Relaxed structures from a DFT study of H2 adsorbed on Rh(111) precovered with 2.5 (EtCp) per nm²

They can include metastable forms and reference structures, such as a clean host or a free molecule. Learned potentials proposed many of the starting structures, and made any amorphous part.

A slab (C28H38Rh100), relaxed in rev-vdW-DF2 with the first 50 atoms held:
166
Lattice="13.4753 0 0 -6.7377 11.67 0 0 0 27.5" pbc="T T F"
Rh 0 1.556 6
Rh 2.695 1.556 6
Rh 5.39 1.556 6
Rh 8.085 1.556 6
Rh 10.78 1.556 6
Rh -1.347 3.89 6
Rh 1.348 3.89 6
Rh 4.043 3.89 6
Rh 6.738 3.89 6
Rh 9.433 3.89 6
Rh -2.695 6.224 6
Rh 0 6.224 6
Rh 2.695 6.224 6
Rh 5.39 6.224 6
Rh 8.085 6.224 6
Rh -4.043 8.558 6
Rh -1.347 8.558 6
Rh 1.348 8.558 6
Rh 4.043 8.558 6
Rh 6.738 8.558 6
Rh -5.39 10.892 6
Rh -2.695 10.892 6
Rh 0 10.892 6
Rh 2.695 10.892 6
Rh 5.39 10.892 6
Rh 1.348 0.778 8.2
Rh 4.043 0.778 8.2
Rh 6.738 0.778 8.2
Rh 9.433 0.778 8.2
Rh 12.128 0.778 8.2
Rh 0 3.112 8.2
Rh 2.695 3.112 8.2
Rh 5.39 3.112 8.2
Rh 8.085 3.112 8.2
Rh 10.78 3.112 8.2
Rh -1.347 5.446 8.2
Rh 1.348 5.446 8.2
Rh 4.043 5.446 8.2
Rh 6.738 5.446 8.2
Rh 9.433 5.446 8.2
Rh -2.695 7.78 8.2
Rh 0 7.78 8.2
Rh 2.695 7.78 8.2
Rh 5.39 7.78 8.2
Rh 8.085 7.78 8.2
Rh -4.043 10.114 8.2
Rh -1.347 10.114 8.2
Rh 1.348 10.114 8.2
Rh 4.043 10.114 8.2
Rh 6.738 10.114 8.2
Rh 5.391 9.339 10.336
Rh 2.698 0.003 10.373
Rh 5.388 0.003 10.39
Rh 8.087 0.005 10.375
Rh 10.762 0.009 10.378
Rh -1.353 2.348 10.393
Rh 1.357 2.328 10.356
Rh 4.047 2.334 10.398
Rh 6.746 2.329 10.397
Rh 9.416 2.335 10.393
Rh 2.712 4.649 10.369
Rh -0.015 4.653 10.38
Rh 5.394 4.661 10.379
Rh 8.086 4.654 10.378
Rh 10.777 4.664 10.376
Rh -4.039 7.002 10.371
Rh -1.361 7.001 10.364
Rh 1.349 7 10.36
Rh 4.062 6.988 10.364
Rh 6.733 6.991 10.374
Rh -0.004 9.347 10.354
Rh 2.697 9.349 10.365
Rh -5.389 9.352 10.369
Rh -2.695 9.356 10.362
Rh -6.728 11.668 10.37
Rh -0.018 1.568 12.511
Rh 5.391 1.552 12.495
Rh 10.804 1.556 12.504
Rh 1.346 3.881 12.507
Rh 0.026 6.246 12.501
Rh 2.671 6.234 12.497
Rh 8.081 6.265 12.492
Rh 1.352 8.523 12.504
Rh -4.046 8.555 12.492
Rh -1.337 8.565 12.502
Rh 4.056 8.561 12.497
Rh 6.715 8.57 12.505
Rh 5.392 10.876 12.502
Rh 2.677 1.557 12.6
Rh 6.741 3.899 12.59
Rh 9.437 3.91 12.598
Rh 0.004 10.864 12.578
Rh 8.101 1.544 12.746
Rh 4.026 3.9 12.712
Rh -2.688 6.263 12.671
Rh 5.39 6.256 12.728
Rh -5.427 10.88 12.725
Rh -2.7 10.873 12.703
Rh 2.722 10.859 12.703
Rh -1.326 3.906 12.786
C 2.686 0.974 14.632
C 6.27 4.185 14.63
C 9.869 4.313 14.629
C 0.474 11.031 14.622
C 3.84 0.049 14.689
C 1.485 0.118 14.703
C 7.418 0.823 14.711
C 4.902 3.625 14.69
C 3.954 4.704 14.734
C 6.104 5.653 14.701
C 10.06 5.778 14.654
C -2.009 6.066 14.704
C -3.382 10.365 14.725
C 1.821 10.431 14.671
C 8.829 1.09 14.759
C 11.226 3.73 14.753
C -1.268 4.784 14.819
C 4.701 5.986 14.773
C -4.867 10.4 14.769
C 2.819 11.468 14.77
H 9.285 6.461 15.011
H 1.986 9.407 15.018
H 4.804 0.353 15.096
H 0.53 0.487 15.084
H 6.666 1.495 15.125
H 4.704 2.63 15.086
H 0.693 2.807 15.063
H 6.889 6.307 15.09
H -1.582 6.993 15.096
H -2.82 9.523 15.137
H 11.584 0.398 15.155
H 2.71 1.905 15.207
H 9.261 1.972 15.228
H 11.388 2.736 15.173
H 7.067 3.707 15.209
H 9.043 3.891 15.209
H 2.949 4.623 15.152
H 0.776 5.347 15.154
H 3.12 7.368 15.205
H 8.114 8.353 15.192
H -0.343 10.546 15.169
H 4.743 8.071 15.269
H 6.75 9.47 15.283
H 4.562 10.33 15.264
C 4.158 7.173 15.53
C 7.82 9.363 15.53
C 4.124 11.311 15.512
C -0.012 4.756 15.66
C 0.5 3.364 15.995
H -0.231 2.795 16.591
H 1.434 3.412 16.575
H -0.244 5.302 16.596
C 4.201 6.939 17.048
C -5.449 9.495 17.046
C 3.938 11.432 17.032
H 10.269 0.747 17.31
H 3.598 6.062 17.33
H -4.392 9.356 17.319
H 5.232 6.761 17.39
H -5.756 10.492 17.397
H 3.238 10.666 17.402
H 3.805 7.811 17.59
H 7.433 8.744 17.59
H 4.897 11.3 17.556
H 1.185 9.167 18.915
H 0.899 8.489 19.065

A slab (C28H36Rh100), relaxed in rev-vdW-DF2 with the first 50 atoms held:
164
Lattice="13.4753 0 0 -6.7377 11.67 0 0 0 25" pbc="T T F"
Rh 0 1.556 6
Rh 2.695 1.556 6
Rh 5.39 1.556 6
Rh 8.085 1.556 6
Rh 10.78 1.556 6
Rh -1.347 3.89 6
Rh 1.348 3.89 6
Rh 4.043 3.89 6
Rh 6.738 3.89 6
Rh 9.433 3.89 6
Rh -2.695 6.224 6
Rh 0 6.224 6
Rh 2.695 6.224 6
Rh 5.39 6.224 6
Rh 8.085 6.224 6
Rh -4.043 8.558 6
Rh -1.347 8.558 6
Rh 1.348 8.558 6
Rh 4.043 8.558 6
Rh 6.738 8.558 6
Rh -5.39 10.892 6
Rh -2.695 10.892 6
Rh 0 10.892 6
Rh 2.695 10.892 6
Rh 5.39 10.892 6
Rh 1.348 0.778 8.2
Rh 4.043 0.778 8.2
Rh 6.738 0.778 8.2
Rh 9.433 0.778 8.2
Rh 12.128 0.778 8.2
Rh 0 3.112 8.2
Rh 2.695 3.112 8.2
Rh 5.39 3.112 8.2
Rh 8.085 3.112 8.2
Rh 10.78 3.112 8.2
Rh -1.347 5.446 8.2
Rh 1.348 5.446 8.2
Rh 4.043 5.446 8.2
Rh 6.738 5.446 8.2
Rh 9.433 5.446 8.2
Rh -2.695 7.78 8.2
Rh 0 7.78 8.2
Rh 2.695 7.78 8.2
Rh 5.39 7.78 8.2
Rh 8.085 7.78 8.2
Rh -4.043 10.114 8.2
Rh -1.347 10.114 8.2
Rh 1.348 10.114 8.2
Rh 4.043 10.114 8.2
Rh 6.738 10.114 8.2
Rh -5.389 9.334 10.336
Rh 5.398 -0.001 10.377
Rh 1.344 2.334 10.361
Rh 4.056 2.331 10.354
Rh 6.742 2.337 10.395
Rh 9.432 2.327 10.394
Rh 12.104 2.328 10.368
Rh -0.007 4.685 10.372
Rh 2.702 4.68 10.366
Rh 5.411 4.655 10.365
Rh 8.086 4.665 10.374
Rh 10.771 4.662 10.355
Rh -1.336 6.999 10.382
Rh 1.351 7.007 10.375
Rh 4.037 6.999 10.381
Rh 6.752 6.99 10.367
Rh 9.426 6.998 10.371
Rh 2.682 9.341 10.381
Rh 5.379 9.344 10.374
Rh -2.681 9.351 10.378
Rh 0.01 9.35 10.393
Rh -4.031 11.66 10.361
Rh 1.342 11.665 10.397
Rh 4.035 11.666 10.377
Rh 6.716 11.662 10.368
Rh 0.018 1.575 12.496
Rh 2.66 1.568 12.503
Rh 8.08 1.556 12.495
Rh -1.359 3.896 12.507
Rh 1.349 3.856 12.498
Rh 4.043 3.878 12.5
Rh -2.68 6.237 12.507
Rh 5.384 6.227 12.495
Rh -1.367 8.542 12.5
Rh 4.073 8.54 12.496
Rh -4.06 8.569 12.505
Rh 6.756 8.571 12.501
Rh -5.396 10.879 12.495
Rh 5.364 1.571 12.579
Rh 9.446 3.909 12.591
Rh 1.361 8.543 12.605
Rh 2.698 10.883 12.594
Rh 10.794 1.563 12.71
Rh 6.732 3.906 12.721
Rh -0.012 6.203 12.734
Rh 2.714 6.197 12.687
Rh 8.094 6.263 12.72
Rh -2.741 10.887 12.706
Rh -0.023 10.885 12.74
Rh 5.414 10.879 12.724
C 5.287 1.087 14.623
C 8.992 4.217 14.632
C 1.451 7.936 14.638
C 3.188 11.139 14.633
C 4.088 0.229 14.674
C 6.444 0.169 14.708
C 10.116 0.935 14.691
C 11.522 1.225 14.736
C 7.62 3.66 14.699
C 6.676 4.744 14.743
C 2.099 5.653 14.709
C 8.829 5.683 14.697
C 2.597 7.001 14.686
C 0.239 7.088 14.716
C 4.546 10.557 14.704
C 0.615 5.697 14.763
C 7.429 6.023 14.774
C -2.261 10.514 14.773
C -0.778 10.487 14.758
C 5.528 11.611 14.773
H 3.121 0.607 15.018
H 7.405 0.476 15.119
H 9.35 1.602 15.084
H 7.415 2.67 15.105
H 2.656 4.795 15.093
H 9.625 6.337 15.065
H 3.573 7.298 15.074
H -0.707 7.457 15.118
H 4.726 9.55 15.088
H 0.773 0.642 15.185
H 5.286 2.038 15.167
H 11.947 2.139 15.156
H 0.171 3.643 15.171
H 9.804 3.748 15.2
H 5.669 4.668 15.163
H 5.863 7.43 15.174
H 7.488 8.117 15.227
H -2.774 8.464 15.158
H 1.513 8.855 15.228
H -0.233 9.669 15.224
H 7.333 10.553 15.236
H 2.377 10.68 15.209
H -1.232 4.722 15.257
H -4.124 9.591 15.28
C -0.161 4.64 15.513
C 6.897 7.229 15.508
C -3.054 9.47 15.521
C -6.638 11.499 15.514
C 0.03 4.764 17.032
C 6.932 7.035 17.032
C -2.845 9.562 17.04
C 6.64 11.561 17.036
H 12.906 0.84 17.337
H 1.092 4.669 17.307
H 6.324 6.169 17.338
H -1.788 9.409 17.308
H -0.326 5.739 17.397
H 7.961 6.863 17.381
H -3.147 10.551 17.418
H 5.994 10.74 17.383
H 6.54 7.925 17.548
H -0.528 3.977 17.561
H -3.442 8.8 17.563
H -5.87 11.48 17.559
